Relaxed surfaces of GaP (P63mc)

Miller indices refer to the conventional cell with roughly a = 3.8 Å, c = 6.3 Å. A slab's termination, or an adsorbate's site, needn't be the most stable one. Unless it was free, the lattice is the bulk crystal's, which may come from another functional.

A (10-10) slab (14 Ga and 14 P atoms), relaxed in r2SCAN+rVV10 with the first 8 atoms held:
28
Lattice="3.8315 0 0 0 6.319 0 0 0 34.9553" pbc="T T F"
Ga 0 3.16 14.712
P 0 5.522 14.712
Ga 0 0.001 16.925
P 0 2.362 16.925
Ga 1.916 3.16 18.031
P 1.916 5.522 18.031
Ga 1.916 0.001 20.243
P 1.916 2.362 20.243
P 1.916 2.471 6.77
Ga 1.916 0.334 7.447
Ga 0 3.084 7.99
P 0 5.497 8.07
Ga 0 0.016 10.322
P 0 2.376 10.267
Ga 1.916 3.146 11.384
P 1.916 5.515 11.404
Ga 1.916 0.007 13.614
P 1.916 2.366 13.606
Ga 0 3.167 21.341
P 0 5.526 21.349
P 0 2.355 23.552
Ga 0 6.305 23.571
Ga 1.916 3.176 24.633
P 1.916 5.536 24.688
P 1.916 2.337 26.885
Ga 1.916 6.243 26.965
Ga 0 3.493 27.508
P 0 5.63 28.185
